Relaxed structures from a DFT study of these cases:
- methoxo(methyl)bis(methylcyclopentadienyl)hafnium adsorbed on a full inhibitor layer of acetic acid (bound by AcOH + NH2* → C2H3O2* + NH3; 4.3 per nm²) on amorphous Si3N4 with 4.3 NH2 and 4.3 NH per nm²
- the reaction N-H* + Hf(MeCp)2Me(OMe) → N-Hf(MeCp)2Me* + MeOH (Hf(MeCp)2Me(OMe) = methoxo(methyl)bis(methylcyclopentadienyl)hafnium) at a full inhibitor layer of acetic acid (bound by AcOH + NH2* → C2H3O2* + NH3; 4.3 per nm²) on amorphous Si3N4 with 4.3 NH2 and 4.3 NH per nm²
- the reaction N-H* + Hf(MeCp)2Me(OMe) → N-Hf(MeCp)2(OMe)* + CH4 (Hf(MeCp)2Me(OMe) = methoxo(methyl)bis(methylcyclopentadienyl)hafnium) at a full inhibitor layer of acetic acid (bound by AcOH + NH2* → C2H3O2* + NH3; 4.3 per nm²) on amorphous Si3N4 with 4.3 NH2 and 4.3 NH per nm²
- the reaction [C2H3O2]* + Hf(MeCp)2Me(OMe) → Me* + [C2H3O2]Hf(MeCp)2(OMe) (Hf(MeCp)2Me(OMe) = methoxo(methyl)bis(methylcyclopentadienyl)hafnium) at a full inhibitor layer of acetic acid (bound by AcOH + NH2* → C2H3O2* + NH3; 4.3 per nm²) on amorphous Si3N4 with 4.3 NH2 and 4.3 NH per nm²
- methoxo(methyl)bis(methylcyclopentadienyl)hafnium adsorbed on a full inhibitor layer of acetic acid (bound by AcOH + NH2* → C2H3O2* + NH3; 4.3 per nm²), less one molecule per cell, on amorphous Si3N4 with 4.3 NH2 and 4.3 NH per nm²
- the reaction N-H* + Hf(MeCp)2Me(OMe) → N-Hf(MeCp)2(OMe)* + CH4 (Hf(MeCp)2Me(OMe) = methoxo(methyl)bis(methylcyclopentadienyl)hafnium) at a full inhibitor layer of acetic acid (bound by AcOH + NH2* → C2H3O2* + NH3; 4.3 per nm²), less one molecule per cell, on amorphous Si3N4 with 4.3 NH2 and 4.3 NH per nm²
- the reaction [C2H3O2]* + Hf(MeCp)2Me(OMe) → Me* + [C2H3O2]Hf(MeCp)2(OMe) (Hf(MeCp)2Me(OMe) = methoxo(methyl)bis(methylcyclopentadienyl)hafnium) at a full inhibitor layer of acetic acid (bound by AcOH + NH2* → C2H3O2* + NH3; 4.3 per nm²), less one molecule per cell, on amorphous Si3N4 with 4.3 NH2 and 4.3 NH per nm²
- the reaction N-H* + Hf(MeCp)2Me(OMe) → N-Hf(MeCp)2Me* + MeOH (Hf(MeCp)2Me(OMe) = methoxo(methyl)bis(methylcyclopentadienyl)hafnium) at a full inhibitor layer of acetic acid (bound by AcOH + NH2* → C2H3O2* + NH3; 4.3 per nm²), less one molecule per cell, on amorphous Si3N4 with 4.3 NH2 and 4.3 NH per nm²

They can include metastable forms and reference structures, such as a clean host or a free molecule. Learned potentials proposed many of the starting structures, and made any amorphous part.

A slab (C22H52HfN42O9Si31), relaxed in r2SCAN+rVV10 with the first 39 atoms held:
157
Lattice="10.7284 0 0 0.5929 10.8538 0 0 0 30" pbc="T T F"
H 2.188 4.547 6
H 5.754 2.33 6.18
H 10.494 4.261 6.169
H 3.997 7.335 6.398
H 6.981 8.052 6.418
H 3.483 2.948 6.589
H 6.258 10.457 6.727
H 5.228 4.859 6.786
Si 1.007 4.577 6.898
H 1.956 8.568 7.009
H 10.335 1.802 7.178
N 3.734 6.919 7.282
Si 5.192 1.868 7.478
N 3.711 2.662 7.536
N 8.811 6.255 7.483
H 2.967 10.382 7.474
N 5.474 0.144 7.553
H 8.732 0.884 7.606
H 11.187 8.916 7.608
N 0.959 6.191 7.706
Si 7.428 7.49 7.714
N 8.138 0.096 7.828
Si 4.791 5.75 7.882
Si 2.231 7.385 7.867
N 10.335 8.554 8.019
N 1.193 3.546 8.275
Si 10.277 6.88 8.401
N 3.258 10.443 8.433
Si 10.619 2.415 8.501
N 6.178 6.616 8.522
Si 6.697 0.455 8.707
N 6.376 2.136 8.839
Si 2.889 3.427 8.774
Si 9.291 9.658 8.783
Si 8.696 4.95 8.914
N 7.897 8.588 8.904
N 9.094 3.269 8.985
N 3.942 4.813 9.137
N 2.371 7.853 9.543
Si 2.258 0.796 9.615
N 0.538 1.142 9.568
Si 3.479 9.263 9.637
Si 7.493 3.032 9.831
N 9.803 5.96 9.781
N 7.272 4.74 9.886
N 3.085 2.262 9.991
N 4.977 8.646 10.034
Si 6.638 8.919 10.036
Si 6.422 6.199 10.213
N 7.108 10.53 10.346
N 9.649 10.512 10.319
Si 3.933 5.09 10.828
N 3.408 10.562 10.809
Si 10.524 0.269 10.913
Si 1.96 7.074 11.109
N 7.043 7.588 11.079
N 5.009 6.289 11.236
N 2.304 5.343 11.283
Si 10.029 5.751 11.444
N 7.761 2.451 11.451
Si 8.431 10.323 11.515
Si 3.66 2.45 11.611
N 4.658 3.792 11.634
Si 4.697 7.94 11.641
N 0.951 9.685 11.642
N 11.102 7.057 11.749
N 10.517 4.11 11.796
N 4.738 1.254 12.19
N 3.029 7.992 12.152
N 10.471 1.368 12.278
Si 9.418 2.774 12.289
Si 1.438 4.22 12.3
Si 4.364 10.698 12.261
Si 10.632 8.564 12.45
N 8.948 8.849 12.384
Si 6.439 1.719 12.477
N 8.706 6.002 12.485
Si 7.928 7.486 12.503
N 2.22 2.699 12.552
H 4.909 4.101 12.569
N 5.275 9.275 12.617
N 7.393 0.383 12.899
Si 2.133 9.356 12.864
H 8.55 5.295 13.199
Si 1.27 1.402 13.258
N 2.942 10.821 13.321
H 5.467 9.126 13.601
H 7.799 10.678 13.72
O 6.254 2.765 13.797
N 9.002 3.322 13.864
O 1.277 4.867 13.874
O 6.938 7.486 13.865
N 0.86 8.78 13.896
O 3.468 5.089 14.312
H 9.749 3.797 14.35
H 8.487 2.728 14.495
H 0.956 8.062 14.6
C 2.314 5.083 14.688
C 0.913 1.76 15.032
C 5.865 2.308 15.002
C 7.359 7.153 15.107
O 5.665 1.134 15.231
H 0.439 2.721 15.21
O 8.522 6.953 15.372
H 0.302 0.969 15.471
H 1.875 1.744 15.553
H 4.956 4.099 15.67
H 5.389 6.539 15.65
H 3.287 10.282 15.869
C 5.74 3.413 16.002
H 6.669 3.987 16.032
C 1.889 5.273 16.112
C 6.222 7.104 16.073
H 1.008 5.915 16.177
H 5.858 8.121 16.243
H 9.749 9.321 16.214
H 1.596 4.299 16.515
H 2.708 5.669 16.704
C 3.656 9.714 16.711
H 2.287 7.958 16.754
H 5.507 3.009 16.984
H 6.545 6.682 17.021
C 3.127 8.483 17.183
C 9.599 9.545 17.272
O 1.049 10.542 17.345
H 8.989 10.45 17.329
H 4.716 0.116 17.464
H 10.556 2.184 17.547
C 4.703 10.084 17.571
H 2.587 2.169 17.723
H 9.077 8.727 17.762
C 10.92 9.808 17.916
C 3.873 8.064 18.308
C 10.5 2.197 18.635
H 4.312 5.998 18.643
C 4.819 9.085 18.576
C 2.34 1.806 18.71
H 9.65 1.585 18.941
H 10.296 3.222 18.959
O 0.509 9.307 19.039
Hf 2.588 10.165 18.989
H 2.664 6.47 19.082
C 3.704 6.799 19.078
C 1.039 1.713 19.253
H 5.52 9.082 19.399
H 4.338 1.305 19.582
C 3.265 1.341 19.686
H 4.011 6.938 20.113
C 1.162 1.147 20.547
O 2.678 9.03 20.601
C 2.534 0.949 20.823
H 0.339 0.918 21.21
H 0.819 8.798 21.476
H 2.945 0.51 21.718
C 1.88 8.884 21.735
H 2.172 7.977 22.278
H 1.993 9.734 22.424

A slab (C7H32N42O6Si31), relaxed in r2SCAN+rVV10 with the first 39 atoms held:
118
Lattice="10.7284 0 0 0.5929 10.8538 0 0 0 30" pbc="T T F"
H 2.188 4.547 6
H 5.754 2.33 6.18
H 10.494 4.261 6.169
H 3.997 7.335 6.398
H 6.981 8.052 6.417
H 3.483 2.948 6.589
H 6.258 10.457 6.727
H 5.228 4.859 6.786
Si 1.007 4.577 6.898
H 1.956 8.568 7.009
H 10.335 1.802 7.178
N 3.734 6.919 7.282
Si 5.192 1.868 7.478
N 3.711 2.662 7.536
N 8.811 6.255 7.483
H 2.967 10.382 7.474
N 5.474 0.144 7.553
H 8.732 0.884 7.606
H 11.187 8.916 7.608
N 0.959 6.191 7.706
Si 7.428 7.49 7.714
N 8.138 0.096 7.828
Si 4.791 5.75 7.882
Si 2.231 7.385 7.867
N 10.335 8.554 8.019
N 1.193 3.546 8.275
Si 10.277 6.88 8.401
N 3.258 10.443 8.433
Si 10.619 2.415 8.501
N 6.178 6.616 8.522
Si 6.697 0.455 8.707
N 6.376 2.136 8.839
Si 2.889 3.427 8.774
Si 9.291 9.658 8.783
Si 8.696 4.95 8.914
N 7.897 8.588 8.904
N 9.094 3.269 8.985
N 3.942 4.813 9.137
N 2.371 7.853 9.543
Si 2.257 0.797 9.616
N 0.537 1.142 9.568
Si 3.48 9.263 9.637
Si 7.493 3.031 9.833
N 9.803 5.959 9.783
N 7.272 4.74 9.887
N 3.076 2.268 9.999
N 4.978 8.643 10.028
Si 6.637 8.92 10.035
Si 6.421 6.199 10.213
N 7.108 10.531 10.344
N 9.65 10.514 10.319
Si 3.933 5.089 10.828
N 3.411 10.563 10.808
Si 10.525 0.273 10.913
Si 1.963 7.074 11.108
N 7.041 7.589 11.081
N 5.01 6.288 11.236
N 2.304 5.343 11.284
Si 10.032 5.752 11.445
N 7.762 2.453 11.453
Si 8.432 10.323 11.513
Si 3.656 2.452 11.619
N 4.654 3.793 11.638
Si 4.702 7.94 11.636
N 0.956 9.686 11.631
N 11.104 7.059 11.745
N 10.523 4.11 11.801
N 3.032 7.993 12.149
N 4.739 1.255 12.184
N 10.475 1.368 12.281
Si 9.419 2.775 12.294
Si 1.441 4.223 12.307
Si 4.365 10.701 12.259
Si 10.635 8.569 12.442
N 8.95 8.848 12.38
Si 6.44 1.718 12.476
N 8.713 6.006 12.493
Si 7.93 7.486 12.504
N 2.222 2.703 12.578
H 4.905 4.105 12.573
N 5.277 9.279 12.604
N 7.394 0.38 12.894
Si 2.136 9.361 12.856
H 8.569 5.304 13.217
Si 1.272 1.397 13.274
N 2.944 10.821 13.32
H 5.524 9.143 13.575
H 7.808 10.681 13.72
O 6.251 2.749 13.806
N 9.001 3.325 13.863
O 1.282 4.909 13.867
O 6.936 7.51 13.863
N 0.859 8.792 13.886
O 3.47 5.211 14.269
H 9.741 3.784 14.374
H 8.418 2.781 14.476
C 2.312 5.268 14.631
H 0.944 8.103 14.618
C 5.802 2.261 14.983
C 0.888 1.711 15.062
C 7.219 7.043 15.1
O 5.592 1.084 15.169
H 0.481 2.697 15.274
H 0.187 0.957 15.425
O 8.309 6.643 15.427
H 5.176 6.597 15.498
H 1.825 1.595 15.611
H 4.921 4.08 15.625
C 5.633 3.342 16.002
C 1.885 5.705 16.002
H 0.9 6.171 15.986
C 6.012 7.107 15.984
H 6.584 3.863 16.14
H 5.723 8.152 16.12
H 2.631 6.367 16.436
H 1.812 4.813 16.631
H 5.292 2.919 16.942
H 6.229 6.661 16.951

A molecule (C15H20HfO3), relaxed in r2SCAN+rVV10:
39
C15H20HfO3
C -2.851 2.015 -2.237
C -1.705 1.425 -1.481
O -1.86 0.345 -0.825
O -0.565 1.962 -1.477
H -3.729 2.066 -1.594
H -3.101 1.352 -3.068
H -2.599 2.999 -2.621
Hf 0.239 0.261 -0.101
C 1.285 0.666 2.148
C -0.073 1.026 2.329
C -1.051 0.35 3.225
C -0.322 2.136 1.495
C 0.893 2.512 0.861
C 1.885 1.607 1.267
H 1.777 -0.17 2.622
H -2.072 0.479 2.864
H -0.996 0.77 4.234
H -0.846 -0.718 3.283
H -1.277 2.629 1.376
H 1.01 3.309 0.144
H 2.915 1.611 0.949
C 2.45 -0.702 -0.763
C 1.55 -1.764 -1.009
C 1.544 -3.084 -0.316
C 0.687 -1.345 -2.048
C 1.091 -0.057 -2.478
C 2.177 0.349 -1.683
H 3.241 -0.716 -0.027
H 0.617 -3.624 -0.503
H 1.651 -2.969 0.763
H 2.37 -3.703 -0.676
H -0.135 -1.92 -2.45
H 0.622 0.532 -3.249
H 2.696 1.292 -1.75
C -1.532 -2.213 0.546
O -0.543 -1.278 0.856
H -1.419 -3.098 1.183
H -1.492 -2.54 -0.502
H -2.531 -1.795 0.713
